Relaxed point defects in Nb12WO33 (C2)

Each is one defect in a periodic cell, named by the atoms that it adds and removes. Nearby atoms may have rearranged, and its site needn't be the most stable one. Unless it was free, the lattice is the bulk crystal's, which may come from another functional.

Nb in place of one O atom (Nb37O98W3, charge +1), loosely relaxed in r2SCAN:
138
Lattice="0 11.466 0 -11.2161 5.733 -0.0148 1.3762 5.733 14.8926" pbc="T T T"
W -0.022 0.966 0.012
O -3.426 1.883 0.112
O -3.26 5.714 0.058
O -3.406 9.554 0.108
O -9.743 5.737 0.31
O -9.714 9.5 0.261
O -9.712 13.411 0.267
Nb -3.257 3.762 0.632
Nb -5.376 5.734 0.559
Nb -3.253 7.664 0.629
Nb -3.424 11.444 0.659
O -5.199 3.794 1.224
O -5.18 7.673 1.239
O -5.213 11.444 1.204
O -0.333 1.957 1.446
O -0.276 5.747 1.408
O -0.283 9.618 1.426
O -7.217 9.552 1.494
O -7.205 13.337 1.484
O -7.317 5.701 1.557
Nb -7.004 11.44 2.034
Nb -7.068 7.674 2.062
Nb -7.079 15.203 2.072
O -2.59 3.858 2.304
O -2.572 7.632 2.299
O -2.587 11.483 2.284
O -8.994 7.716 2.538
O -8.962 11.477 2.541
O -8.993 15.208 2.545
O 0.054 3.868 3.406
Nb -10.611 7.698 3.432
O 0.048 7.673 3.392
Nb -10.583 11.513 3.402
O 0.085 11.503 3.4
Nb -10.616 15.327 3.438
O -6.443 7.608 3.734
O -6.44 11.44 3.735
O -6.439 15.237 3.736
O -1.556 5.764 4.027
O -1.549 9.585 4.004
O -1.554 13.41 4.016
Nb -2.024 3.86 4.314
Nb -2.024 7.671 4.307
Nb -2.048 11.5 4.259
O -3.784 7.652 4.801
O -3.791 11.471 4.771
O -3.784 15.295 4.804
O -10.027 7.682 5.171
O -10.012 11.506 5.156
O -10.026 15.321 5.171
O -5.656 5.681 5.417
O -5.669 9.498 5.432
O -5.657 13.327 5.453
Nb -5.608 7.516 5.666
Nb -5.606 11.335 5.669
Nb -5.606 15.162 5.675
O -1.222 3.849 6.025
O -1.219 7.687 6.019
O -1.266 11.493 6.022
O -7.496 7.635 6.336
O -7.495 15.297 6.33
O -7.475 11.466 6.377
Nb -9.196 11.49 7.01
Nb -9.188 15.314 7.035
Nb -9.191 19.132 7.029
O -9.724 9.58 7.127
O -9.724 13.408 7.126
O -9.727 17.226 7.129
O -4.903 7.588 7.43
O -4.81 11.402 7.386
O -4.901 15.251 7.436
O -0.145 5.761 7.732
O -0.14 13.406 7.748
O -0.135 9.583 7.754
Nb -0.65 3.848 7.891
Nb -0.651 7.67 7.884
Nb -0.676 11.491 7.858
O -2.35 7.639 8.558
O -2.327 11.469 8.645
O -2.347 15.308 8.565
O -8.736 11.503 8.879
O -8.648 15.312 8.878
O -8.66 19.147 8.88
Nb -4.237 7.519 9.221
Nb -4.252 11.338 9.227
Nb -4.234 15.162 9.227
O -4.166 9.505 9.449
O -4.162 13.33 9.436
O -4.199 17.152 9.453
O 0.168 7.669 9.725
O 0.196 11.514 9.706
O 0.172 15.336 9.73
O -6.153 11.487 9.819
O -6.082 7.672 10.022
O -6.078 15.286 10.033
Nb -7.825 11.509 10.563
Nb -7.812 15.322 10.609
Nb -7.814 19.158 10.603
O -8.303 17.233 10.849
O -8.294 9.597 10.865
O -8.301 13.409 10.868
O -3.421 7.609 11.144
O -3.409 15.265 11.142
O -3.718 11.445 11.25
Nb 0.762 11.519 11.448
Nb 0.738 7.695 11.48
O -9.914 11.51 11.501
O -9.917 15.327 11.479
Nb 0.742 15.343 11.486
O -9.912 19.156 11.5
O -0.887 7.702 12.348
O -0.888 11.47 12.311
O -6.974 11.484 12.432
O -0.874 15.258 12.359
O -7.231 15.292 12.562
O -7.235 19.098 12.556
Nb -2.841 7.625 12.84
Nb -2.79 11.451 12.803
Nb -2.841 15.277 12.843
O -2.612 17.189 13.346
O -2.74 9.553 13.374
O -9.527 13.4 13.444
O -2.733 13.355 13.374
O -9.519 17.219 13.434
O -9.476 21.122 13.433
O -4.619 15.328 13.678
O -4.627 19.048 13.676
Nb -6.586 11.407 14.222
Nb -6.413 15.246 14.198
Nb -6.418 19.038 14.191
O -0.041 13.409 14.543
O -0.042 9.48 14.568
O -0.093 17.196 14.59
O -6.311 13.331 14.703
O -6.449 17.166 14.74
O -6.338 21.005 14.688
W -9.796 16.213 14.86
W -9.791 20.116 14.861

Nb in place of one O atom (Nb37O98W3, charge +3), loosely relaxed in r2SCAN:
138
Lattice="0 11.466 0 -11.2161 5.733 -0.0148 1.3762 5.733 14.8926" pbc="T T T"
W -11.211 14.347 -0.007
O -3.427 1.898 0.108
O -3.463 5.711 0.089
O -3.415 9.546 0.118
O -9.735 5.699 0.157
O -9.754 9.569 0.228
O -9.724 13.402 0.274
Nb -3.415 3.764 0.705
Nb -3.411 7.638 0.69
Nb -3.416 11.446 0.663
O -5.217 11.472 1.139
O -5.209 3.836 1.21
O -5.21 7.639 1.187
O -0.252 1.922 1.448
O -0.289 5.774 1.44
O -0.272 9.634 1.436
O -7.172 5.727 1.462
O -7.195 9.539 1.505
O -7.192 13.378 1.515
Nb -7.001 7.643 2.041
Nb -6.994 11.443 2
Nb -6.992 15.266 2.066
O -2.617 3.814 2.338
O -2.612 7.666 2.325
O -2.623 11.497 2.312
O -8.94 15.346 2.527
O -8.924 7.627 2.58
O -8.926 11.485 2.573
O 0.078 3.86 3.4
Nb -10.568 7.696 3.434
O 0.081 7.687 3.382
Nb -10.593 11.519 3.356
O 0.088 11.506 3.446
Nb -10.571 15.343 3.4
O -6.372 7.594 3.738
O -6.328 11.334 3.666
O -6.404 15.308 3.753
O -1.548 5.764 4.009
O -1.53 9.59 4.027
O -1.527 13.408 4.048
Nb -2.014 3.855 4.31
Nb -2.016 7.672 4.294
Nb -2.039 11.495 4.256
O -3.755 7.62 4.861
O -3.758 11.442 4.87
O -3.749 15.276 4.889
O -10.014 7.716 5.187
O -10.098 11.501 5.158
O -9.995 15.284 5.159
O -5.682 13.296 5.3
O -5.618 5.618 5.549
Nb -5.603 7.451 5.637
O -5.616 9.473 5.552
Nb -5.639 11.301 5.598
Nb -5.583 15.076 5.694
O -1.188 7.666 6.024
O -1.257 11.501 6.042
O -1.212 3.885 6.058
O -7.557 11.44 6.121
O -7.482 7.602 6.321
O -7.471 15.241 6.357
Nb -9.21 11.465 6.904
Nb -9.184 15.289 6.995
Nb -9.169 19.116 7.029
O -9.742 17.212 7.114
O -9.71 9.576 7.179
O -9.708 13.378 7.179
O -5.052 11.598 7.447
O -4.913 7.58 7.454
O -4.889 14.94 7.498
O -0.149 5.737 7.786
O -0.135 9.575 7.76
Nb -0.655 11.467 7.829
O -0.099 13.387 7.764
Nb -0.664 3.79 7.9
Nb -0.647 7.64 7.874
O -2.348 7.739 8.594
O -2.358 14.979 8.634
O -8.267 11.484 8.687
O -2.349 11.567 8.663
O -8.647 15.375 8.86
O -8.608 19.11 8.88
Nb -4.227 11.366 9.106
Nb -4.235 7.594 9.193
Nb -4.232 15.256 9.251
O -4.085 17.103 9.272
O -4.444 9.55 9.391
O 0.2 7.66 9.724
O 0.202 11.503 9.704
O 0.207 15.39 9.724
O -4.831 13.257 9.815
O -6.04 7.498 10.075
O -6.078 15.517 10.053
Nb -7.907 11.505 10.5
Nb -7.828 15.374 10.566
Nb -7.781 19.155 10.605
O -8.218 9.587 10.848
O -8.256 13.439 10.782
O -8.329 17.255 10.92
O -3.437 7.6 11.121
O -3.55 11.493 11.202
O -3.448 15.104 11.16
Nb 0.793 11.543 11.418
O -9.927 19.182 11.45
Nb 0.741 7.724 11.479
O -9.813 11.534 11.486
Nb -5.396 12.381 11.48
O -9.905 15.339 11.47
Nb 0.749 15.361 11.487
O -0.925 11.44 12.235
O -0.904 7.689 12.314
O -0.893 15.374 12.304
O -7.076 11.604 12.476
O -7.19 15.183 12.542
O -7.254 19.12 12.585
Nb -2.853 7.591 12.829
Nb -2.682 11.412 12.926
Nb -2.83 15.247 12.87
O -2.664 17.179 13.342
O -2.723 9.543 13.372
O -9.571 13.447 13.438
O -2.572 13.366 13.37
O -9.618 17.265 13.428
O -9.558 21.056 13.424
O -4.699 11.726 13.461
O -4.628 15.225 13.668
O -4.637 19.096 13.655
Nb -6.44 15.252 14.207
Nb -6.426 19.07 14.208
Nb -6.44 11.444 14.298
O -0.125 9.554 14.625
O -0.109 17.212 14.594
O -0.089 13.37 14.651
O -6.417 17.175 14.735
O -6.34 21.034 14.685
O -6.455 13.372 14.802
W 1.368 6.694 14.875
W 1.354 10.52 14.878

Nb in place of one O atom (Nb37O98W3, charge +5), loosely relaxed in r2SCAN:
138
Lattice="0 11.466 0 -11.2161 5.733 -0.0148 1.3762 5.733 14.8926" pbc="T T T"
W -0.02 8.652 0.03
O -3.469 1.895 0.103
O -3.506 5.711 0.09
O -3.404 9.55 0.066
O -9.786 9.588 0.085
O -9.711 13.502 0.283
Nb -3.431 11.446 0.65
Nb -3.412 3.748 0.723
Nb -3.437 7.65 0.717
O -5.235 7.675 1.165
O -5.223 11.455 1.158
O -5.19 3.846 1.283
O -0.151 1.838 1.408
O -7.128 5.723 1.39
O -0.251 9.757 1.406
O -0.258 5.728 1.468
O -7.21 13.391 1.47
O -7.236 9.55 1.56
Nb -7.018 11.455 1.99
Nb -7.011 7.659 2.071
Nb -6.993 15.241 2.072
O -2.563 3.803 2.32
O -2.583 11.488 2.264
O -2.675 7.68 2.374
O -8.939 11.507 2.548
O -8.94 15.418 2.471
O -8.91 7.557 2.615
O 0.099 7.699 3.342
O 0.107 3.856 3.437
Nb -10.566 11.525 3.412
Nb -10.548 15.346 3.4
Nb -10.56 7.688 3.459
O 0.097 11.499 3.495
O -6.339 7.56 3.734
O -6.384 11.462 3.676
O -6.469 15.181 3.782
O -1.511 5.762 4.017
O -1.505 9.587 4.022
O -1.517 13.408 4.033
Nb -2.037 11.489 4.219
Nb -2.003 3.857 4.307
Nb -2.003 7.672 4.302
O -3.772 11.416 4.765
O -3.765 15.29 4.797
O -3.705 7.595 4.972
O -9.908 15.257 5.141
O -10.01 7.717 5.208
O -9.991 11.539 5.188
O -5.642 9.432 5.429
O -5.685 5.618 5.453
Nb -5.631 11.254 5.538
O -5.601 13.281 5.485
Nb -5.577 7.431 5.669
Nb -5.559 15.09 5.672
O -1.096 7.662 5.99
O -1.302 11.508 6.04
O -1.294 3.879 6.103
O -7.489 11.401 6.226
O -7.471 7.618 6.344
O -7.411 15.208 6.456
Nb -9.153 11.452 6.979
Nb -9.155 15.252 6.988
Nb -9.15 19.12 7.035
O -9.726 17.205 7.1
O -9.699 9.583 7.175
O -9.66 13.358 7.252
O -4.873 11.384 7.355
O -4.969 7.503 7.51
O -4.744 15.191 7.459
O -0.115 9.55 7.709
O -0.134 5.734 7.796
Nb -0.579 11.438 7.764
O -0.103 13.387 7.761
Nb -0.67 3.781 7.914
Nb -0.668 7.616 7.857
O -2.395 7.702 8.511
O -2.26 11.449 8.702
O -8.175 11.464 8.792
O -2.288 15.024 8.842
O -8.715 15.428 8.889
O -8.626 19.13 8.91
Nb -4.112 11.382 9.025
Nb -4.253 7.645 9.238
Nb -4.218 15.293 9.239
O -4.458 9.566 9.481
O -4.687 13.189 9.53
O -4.07 17.11 9.529
O 0.104 7.718 9.742
O 0.249 11.477 9.676
O 0.353 15.4 9.653
O -6.141 15.341 9.92
O -6.062 7.491 10.115
Nb -7.864 15.354 10.546
Nb -7.987 11.506 10.628
Nb -7.803 19.139 10.622
O -8.396 13.451 10.764
O -8.165 9.615 10.947
O -8.321 17.235 10.986
O -3.394 7.653 11.119
O -3.732 11.614 11.237
Nb 0.747 11.548 11.406
O -3.97 14.65 11.385
O -9.983 19.19 11.419
Nb 0.683 7.771 11.474
O -9.87 11.529 11.46
Nb -5.2 12.844 11.534
Nb 0.633 15.334 11.458
O -9.915 15.364 11.549
O -1.125 15.366 12
O -1.029 11.427 12.133
O -6.819 11.877 12.313
O -0.928 7.74 12.368
O -6.9 14.921 12.439
O -7.32 19.115 12.606
Nb -2.877 7.575 12.836
Nb -2.928 15.2 12.922
Nb -2.709 11.406 12.988
O -2.693 17.143 13.283
O -2.812 9.56 13.381
O -9.609 13.437 13.431
O -2.458 13.378 13.407
O -9.719 17.367 13.444
O -9.751 21.034 13.382
O -4.665 11.954 13.456
O -4.661 19.045 13.629
O -4.594 15.251 13.898
Nb -6.474 15.219 14.213
Nb -6.447 19.051 14.197
Nb -6.37 11.453 14.323
O -0.15 17.249 14.527
O -6.23 9.59 14.586
O -0.167 9.585 14.6
O -6.459 17.163 14.715
O -8.307 11.341 14.764
W -9.834 12.361 14.804
O -0.08 13.345 14.803
W 1.311 10.556 14.855
O -6.516 13.386 14.856

Nb in place of one O atom (Nb37O98W3, charge +7), loosely relaxed in r2SCAN:
138
Lattice="0 11.466 0 -11.2161 5.733 -0.0148 1.3762 5.733 14.8926" pbc="T T T"
O -7.924 7.645 0.028
O -1.51 7.8 0.011
W -11.186 14.419 0.039
O -3.532 1.882 0.113
O -3.466 5.697 0.067
O -3.641 9.529 0.088
O -9.791 9.579 0.303
O -9.743 13.4 0.325
Nb -3.462 3.75 0.704
Nb -3.493 7.6 0.738
Nb -3.438 11.45 0.671
O -5.309 7.535 1.1
O -5.243 3.905 1.213
O 0.022 10.035 1.249
O -5.197 11.485 1.287
O 0.001 1.569 1.364
O -0.382 5.754 1.428
O -7.134 9.555 1.523
O -7.208 13.336 1.518
O -7.186 5.712 1.554
Nb -6.998 7.708 2.145
Nb -6.977 11.44 2.088
Nb -6.983 15.166 2.127
O -2.673 3.802 2.345
O -2.537 11.464 2.251
O -2.81 7.661 2.425
O -8.961 11.455 2.476
O -8.883 15.366 2.604
O -8.863 7.622 2.711
O 0.079 7.721 3.232
O 0.082 3.854 3.329
Nb -10.6 11.532 3.29
Nb -10.559 7.694 3.485
Nb -10.543 15.357 3.457
O 0.121 11.505 3.552
O -6.226 7.686 3.763
O -6.432 11.435 3.795
O -6.312 15.088 3.782
O -1.516 5.777 4
O -1.505 9.583 3.961
O -1.53 13.409 4.001
Nb -2.017 3.869 4.249
Nb -2.037 11.49 4.207
Nb -2.006 7.679 4.31
O -3.752 11.405 4.8
O -3.685 15.33 4.992
O -3.659 7.6 5.08
O -10.025 11.559 5.1
O -10.052 7.752 5.236
O -9.998 15.246 5.2
O -5.652 5.634 5.446
O -5.552 9.458 5.55
O -5.458 13.285 5.568
Nb -5.552 7.442 5.704
Nb -5.586 11.272 5.664
Nb -5.546 15.099 5.702
O -1.116 3.872 5.981
O -1.045 7.705 5.977
O -1.233 11.466 6.01
O -7.489 11.441 6.241
O -7.48 7.649 6.281
O -7.48 15.181 6.253
Nb -9.207 11.488 6.838
Nb -9.117 15.249 7.018
O -9.666 17.21 7.144
Nb -9.118 19.152 7.051
O -9.695 9.615 7.193
O -9.655 13.374 7.259
O -4.942 11.387 7.518
O -5.056 7.547 7.583
O -5.108 15.246 7.611
Nb -0.502 11.46 7.714
Nb -0.64 3.825 7.786
O -0.12 5.759 7.766
O -0.048 9.552 7.788
O -0.088 13.407 7.754
Nb -0.679 7.646 7.853
O -2.435 7.675 8.461
O -2.398 15.191 8.523
O -2.234 11.437 8.586
O -8.297 11.518 8.755
O -8.36 15.376 8.85
O -8.584 19.184 8.903
Nb -3.996 11.379 9.11
Nb -4.179 15.305 9.21
Nb -4.252 7.646 9.266
O -4.561 13.24 9.531
O -4.322 9.596 9.621
O -4.28 17.119 9.581
O 0.19 11.512 9.687
O 0.133 15.362 9.704
O 0.01 7.664 9.778
O -6.058 7.626 10.195
Nb -8.091 11.533 10.528
O -6.003 14.868 10.582
Nb -7.878 15.29 10.652
Nb -7.805 19.144 10.655
O -8.305 9.63 10.94
O -8.512 13.446 10.897
O -8.322 17.226 10.898
O -3.367 7.593 11.118
O -6.324 12.037 11.094
O -3.543 11.868 11.224
O -3.443 14.747 11.165
Nb 0.762 11.527 11.389
O -9.948 15.339 11.443
Nb 0.696 15.306 11.418
O -9.98 19.161 11.427
Nb 0.6 7.747 11.503
O -9.938 11.515 11.457
Nb -4.948 13.313 11.6
O -0.986 11.311 12.188
O -1.001 15.369 12.266
O -0.993 7.677 12.434
O -7.372 19.13 12.646
O -7.483 15.283 12.698
Nb -2.939 7.603 12.856
Nb -2.683 11.412 12.924
Nb -2.775 15.243 12.916
O -4.906 14.673 13.167
O -4.889 11.908 13.282
O -2.896 17.115 13.344
O -2.873 9.566 13.374
O -2.55 13.332 13.408
O -9.664 20.959 13.376
O -9.761 13.387 13.508
O -9.753 17.267 13.454
O -4.721 19.087 13.61
O -8.148 11.386 14.219
Nb -6.482 19.051 14.232
Nb -6.571 15.232 14.255
Nb -6.267 11.456 14.542
O -0.23 17.164 14.484
O -0.178 9.496 14.668
W -9.816 12.136 14.745
O -6.304 17.117 14.696
O -6.268 21.003 14.729
W 1.286 10.488 14.889

Nb in place of one O atom (Nb37O98W3, charge +2, atomic moments summing to 0.9 μB), loosely relaxed in r2SCAN:
138
Lattice="0 11.466 0 -11.2161 5.733 -0.0148 1.3762 5.733 14.8926" pbc="T T T"
W -0.031 0.977 0.021
O -3.476 1.896 0.135
O -3.31 5.697 0.096
O -3.385 9.559 0.088
O -9.741 5.757 0.331
O -9.726 9.521 0.255
O -9.701 13.408 0.27
Nb -5.397 5.902 0.511
Nb -3.256 3.741 0.638
Nb -3.266 7.675 0.657
Nb -3.432 11.425 0.651
O -5.205 4.011 1.212
O -5.214 11.424 1.216
O -5.184 7.803 1.3
O -0.353 1.972 1.445
O -0.284 5.759 1.406
O -0.281 9.616 1.424
O -7.274 9.57 1.507
O -7.141 13.357 1.469
O -7.233 5.702 1.558
Nb -7.01 11.433 2.035
Nb -7.071 7.696 2.085
Nb -7.123 15.181 2.086
O -2.59 3.808 2.301
O -2.572 7.622 2.322
O -2.575 11.471 2.267
O -9.013 7.694 2.514
O -8.967 11.546 2.518
O -8.993 15.261 2.526
O 0.06 3.876 3.403
Nb -10.611 7.704 3.436
O 0.048 7.681 3.398
Nb -10.588 11.525 3.386
O 0.069 11.506 3.405
Nb -10.637 15.339 3.453
O -6.462 11.411 3.741
O -6.445 15.153 3.729
O -6.481 7.627 3.766
O -1.553 5.762 4.021
O -1.545 9.588 4.012
O -1.554 13.409 4.024
Nb -2.066 11.506 4.236
Nb -2.018 3.863 4.335
Nb -2.032 7.667 4.319
O -3.811 11.464 4.731
O -3.789 7.637 4.807
O -3.786 15.291 4.793
O -9.998 11.504 5.141
O -10.01 7.691 5.165
O -10.009 15.318 5.16
O -5.678 5.655 5.362
O -5.66 9.473 5.459
O -5.652 13.31 5.473
Nb -5.613 7.477 5.666
Nb -5.612 11.307 5.654
Nb -5.598 15.141 5.682
O -1.232 3.849 6.04
O -1.217 7.68 6.026
O -1.295 11.49 6.021
O -7.489 15.293 6.333
O -7.487 7.614 6.362
O -7.469 11.451 6.383
Nb -9.202 11.486 6.979
Nb -9.175 15.311 7.05
Nb -9.188 19.125 7.034
O -9.719 9.578 7.128
O -9.716 13.405 7.123
O -9.734 17.221 7.112
O -4.89 7.519 7.425
O -4.781 11.39 7.365
O -4.883 15.264 7.434
O -0.133 5.758 7.725
O -0.13 9.578 7.747
O -0.141 13.404 7.745
Nb -0.679 11.487 7.825
Nb -0.638 3.846 7.909
Nb -0.643 7.667 7.889
O -2.339 7.621 8.569
O -2.333 15.316 8.591
O -2.301 11.458 8.678
O -8.743 11.504 8.87
O -8.647 15.317 8.884
O -8.672 19.136 8.886
Nb -4.229 7.498 9.211
Nb -4.241 11.323 9.189
Nb -4.222 15.15 9.226
O -4.165 9.493 9.426
O -4.156 13.317 9.417
O -4.207 17.138 9.497
O 0.176 7.668 9.733
O 0.242 11.512 9.681
O 0.187 15.341 9.739
O -6.141 11.484 9.814
O -6.076 7.691 10.012
O -6.073 15.259 10.031
Nb -7.826 11.509 10.519
Nb -7.797 15.31 10.618
Nb -7.801 19.174 10.594
O -8.289 9.603 10.867
O -8.298 13.404 10.874
O -8.285 17.232 10.852
O -3.415 7.612 11.139
O -3.699 11.435 11.236
O -3.423 15.219 11.163
Nb 0.814 11.523 11.402
Nb 0.739 7.695 11.487
O -9.921 11.51 11.519
O -9.905 15.325 11.486
Nb 0.739 15.342 11.502
O -9.897 19.161 11.5
O -0.873 11.496 12.265
O -0.887 7.723 12.364
O -6.971 11.48 12.422
O -0.888 15.206 12.358
O -7.234 19.088 12.55
O -7.224 15.288 12.57
Nb -2.726 11.428 12.743
Nb -2.844 7.618 12.83
Nb -2.853 15.253 12.859
O -2.618 17.181 13.335
O -2.745 9.567 13.371
O -2.807 13.301 13.441
O -9.534 17.232 13.434
O -9.487 21.121 13.45
O -9.529 13.418 13.462
O -4.615 15.331 13.706
O -4.624 19.073 13.671
Nb -6.628 11.392 14.198
Nb -6.416 15.237 14.21
Nb -6.419 19.037 14.179
O -0.072 9.502 14.57
O -0.05 13.395 14.559
O -0.112 17.228 14.582
O -6.284 13.321 14.712
O -6.432 17.173 14.74
O -6.355 21.01 14.688
W -9.809 16.227 14.855
W -9.796 20.099 14.868

Nb in place of one O atom (Nb37O98W3, charge +4, atomic moments summing to 0.9 μB), loosely relaxed in r2SCAN:
138
Lattice="0 11.466 0 -11.2161 5.733 -0.0148 1.3762 5.733 14.8926" pbc="T T T"
W -0.007 8.608 0.011
O -3.441 1.896 0.104
O -9.737 5.671 0.12
O -3.494 5.707 0.071
O -3.418 9.542 0.111
O -9.772 9.584 0.203
O -9.729 13.403 0.275
Nb -3.428 11.444 0.646
Nb -3.42 3.757 0.708
Nb -3.418 7.636 0.694
O -5.221 11.465 1.149
O -5.211 3.834 1.223
O -5.216 7.639 1.193
O -0.233 1.911 1.438
O -0.297 5.77 1.444
O -0.276 9.638 1.433
O -7.16 5.723 1.458
O -7.205 9.539 1.524
O -7.195 13.376 1.523
Nb -7.003 11.445 1.997
Nb -7.003 7.654 2.054
Nb -6.983 15.254 2.091
O -2.61 3.813 2.333
O -2.615 7.655 2.327
O -2.61 11.494 2.288
O -8.937 15.36 2.517
O -8.917 7.598 2.595
O -8.934 11.485 2.552
O 0.089 3.855 3.402
Nb -10.564 7.69 3.443
O 0.091 7.685 3.38
Nb -10.59 11.516 3.353
O 0.087 11.5 3.444
Nb -10.564 15.341 3.395
O -6.355 11.328 3.675
O -6.365 7.604 3.751
O -6.406 15.293 3.775
O -1.53 5.759 4.01
O -1.526 9.585 4.021
O -1.523 13.403 4.042
Nb -2.043 11.49 4.212
Nb -2.006 3.854 4.309
Nb -2.007 7.667 4.295
O -3.753 11.431 4.84
O -3.742 7.6 4.873
O -3.741 15.288 4.879
O -10.014 7.711 5.195
O -10.058 11.501 5.156
O -9.982 15.286 5.156
O -5.64 13.288 5.309
O -5.619 5.608 5.565
Nb -5.591 7.434 5.631
O -5.584 9.467 5.562
Nb -5.634 11.286 5.565
Nb -5.551 15.062 5.72
O -1.171 7.662 6.019
O -1.253 11.494 6.027
O -1.213 3.876 6.063
O -7.528 11.437 6.154
O -7.471 7.613 6.319
O -7.452 15.213 6.364
Nb -9.198 11.462 6.9
Nb -9.164 15.269 6.98
Nb -9.149 19.13 7.03
O -9.728 17.213 7.107
O -9.694 9.581 7.18
O -9.686 13.37 7.196
O -4.995 11.586 7.423
O -4.926 7.6 7.467
O -4.863 14.95 7.513
O -0.118 9.565 7.743
O -0.139 5.737 7.782
Nb -0.581 11.465 7.762
O -0.081 13.394 7.763
Nb -0.664 3.793 7.905
Nb -0.647 7.636 7.874
O -2.35 7.754 8.586
O -2.297 11.599 8.649
O -8.234 11.463 8.712
O -2.342 14.999 8.674
O -8.647 15.399 8.856
O -8.6 19.113 8.886
Nb -4.128 11.451 9.041
Nb -4.242 7.695 9.191
Nb -4.223 15.33 9.27
O -4.078 17.144 9.281
O -4.417 9.623 9.396
O 0.197 7.663 9.724
O 0.216 11.484 9.683
O 0.241 15.396 9.713
O -4.829 13.187 9.757
O -6.034 7.523 10.086
O -6.078 15.465 10.057
Nb -7.937 11.484 10.52
Nb -7.842 15.362 10.557
Nb -7.78 19.138 10.612
O -8.252 13.436 10.766
O -8.198 9.581 10.887
O -8.335 17.247 10.935
O -3.445 7.609 11.118
O -3.706 11.506 11.243
O -3.536 15.032 11.187
Nb 0.772 11.537 11.401
O -9.948 19.174 11.438
Nb 0.724 7.728 11.482
O -9.816 11.531 11.478
Nb -5.436 12.514 11.55
O -9.906 15.336 11.479
Nb 0.728 15.346 11.488
O -0.99 11.425 12.162
O -0.918 7.695 12.312
O -0.934 15.371 12.26
O -7.052 11.699 12.495
O -7.152 15.128 12.531
O -7.27 19.099 12.594
Nb -2.874 7.59 12.827
Nb -2.704 11.411 12.935
Nb -2.858 15.235 12.88
O -2.673 17.17 13.334
O -2.756 9.544 13.368
O -9.582 13.442 13.434
O -2.554 13.363 13.37
O -9.668 17.28 13.421
O -9.592 21.046 13.421
O -4.729 11.8 13.481
O -4.627 15.211 13.717
O -4.648 19.076 13.656
Nb -6.458 15.235 14.218
Nb -6.439 19.053 14.212
Nb -6.437 11.43 14.354
O -0.144 9.556 14.618
O -0.12 17.219 14.581
O -0.099 13.359 14.664
O -6.421 17.166 14.744
O -6.329 21.025 14.673
O -6.487 13.379 14.843
W 1.365 6.683 14.866
W 1.33 10.53 14.872

Nb in place of one O atom (Nb37O98W3, charge +6, atomic moments summing to 0.9 μB), relaxed in r2SCAN:
138
Lattice="0 11.466 0 -11.2161 5.733 -0.0148 1.3762 5.733 14.8926" pbc="T T T"
O -3.489 9.527 0.039
O -3.51 1.875 0.087
O -3.486 5.697 0.092
W -11.187 14.387 0.068
O -1.429 7.67 0.186
O -9.675 13.466 0.336
Nb -3.461 11.44 0.647
Nb -3.437 3.745 0.691
Nb -3.471 7.603 0.719
O -5.285 7.633 1.112
O -5.244 11.387 1.168
O -5.196 3.828 1.291
O -0.097 9.957 1.314
O -0.054 1.684 1.393
O -0.213 5.588 1.445
O -7.185 5.673 1.377
O -7.224 9.479 1.44
O -7.191 13.328 1.532
Nb -7.012 11.397 2.05
Nb -7.019 7.582 2.06
Nb -6.984 15.216 2.113
O -2.564 3.776 2.289
O -2.604 11.457 2.265
O -2.834 7.641 2.438
O -8.947 11.403 2.539
O -8.927 15.359 2.519
O -8.876 7.596 2.702
O 0.076 7.685 3.253
Nb -10.568 11.504 3.426
Nb -10.548 15.322 3.428
O 0.1 3.837 3.45
Nb -10.566 7.674 3.49
O 0.108 11.476 3.565
O -6.263 7.522 3.716
O -6.389 11.327 3.718
O -6.436 15.357 3.807
O -1.516 5.755 3.999
O -1.512 9.566 3.99
O -1.533 13.389 4.012
Nb -2.044 11.482 4.207
Nb -2.034 3.853 4.256
Nb -2.031 7.667 4.294
O -3.764 11.455 4.811
O -3.77 15.314 4.825
O -3.689 7.634 5.071
O -10.06 7.708 5.247
O -9.989 11.56 5.199
O -9.924 15.182 5.162
O -5.67 13.317 5.318
O -5.62 9.509 5.521
Nb -5.6 7.483 5.641
O -5.584 5.651 5.702
Nb -5.586 11.329 5.651
Nb -5.556 15.093 5.734
O -1.267 3.854 6.046
O -1.077 7.642 5.974
O -1.315 11.465 6.047
O -7.506 7.653 6.267
O -7.489 11.498 6.26
O -7.436 15.256 6.443
Nb -9.144 11.498 7.006
Nb -9.172 15.301 7.007
O -9.731 17.22 7.115
Nb -9.148 19.161 7.053
O -9.676 9.617 7.191
O -9.676 13.377 7.304
O -5.076 7.783 7.543
O -4.898 11.588 7.465
O -4.797 14.946 7.517
O -0.119 9.587 7.704
O -0.181 5.766 7.809
Nb -0.679 7.694 7.838
Nb -0.615 11.518 7.77
O -0.087 13.412 7.772
Nb -0.709 3.843 7.856
O -2.422 7.948 8.469
O -2.302 11.746 8.701
O -2.323 15.086 8.76
O -8.116 11.44 8.859
O -8.661 15.361 8.92
O -8.542 19.074 8.902
Nb -4.257 7.857 9.187
Nb -4.124 11.577 9.173
Nb -4.244 15.478 9.246
O -4.021 17.27 9.221
O -4.461 9.783 9.588
O 0.339 15.37 9.609
O 0.243 11.362 9.656
O 0.062 7.725 9.768
O -5.205 13.074 9.863
O -6.101 15.649 9.947
O -6.012 7.579 10.177
Nb -7.825 15.355 10.569
Nb -7.77 19.132 10.644
Nb -8.037 11.535 10.69
O -8.433 13.428 10.784
O -8.265 9.575 10.974
O -8.301 17.2 11.031
O -3.402 7.657 11.079
O -3.766 14.82 11.198
O -3.629 11.861 11.283
O -9.994 19.117 11.32
O -9.882 11.495 11.439
Nb 0.753 11.482 11.383
Nb 0.713 15.262 11.372
Nb 0.66 7.756 11.49
O -9.852 15.325 11.635
Nb -5.102 13.312 11.908
O -1.059 15.385 11.983
O -1.002 11.251 12.098
O -6.591 11.761 12.077
O -6.765 14.685 12.342
O -0.955 7.668 12.376
O -7.348 19.074 12.646
Nb -2.909 7.603 12.806
Nb -2.691 11.428 12.906
Nb -2.755 15.21 12.884
O -2.794 17.108 13.282
O -2.858 9.562 13.358
O -2.28 13.35 13.378
O -9.812 20.873 13.363
O -9.692 13.292 13.471
O -9.881 17.477 13.469
O -4.632 12.015 13.557
O -4.62 14.78 13.588
O -4.678 19.01 13.604
Nb -6.446 15.124 14.239
Nb -6.442 18.987 14.223
Nb -6.337 11.367 14.256
O -8.271 11.227 14.483
O -0.221 17.179 14.502
O -6.165 9.529 14.585
O -0.185 9.546 14.552
O -6.352 17.062 14.638
O -8.407 15.315 14.655
W 1.279 10.53 14.775
W -9.841 12.169 14.808
O -6.605 13.302 14.877
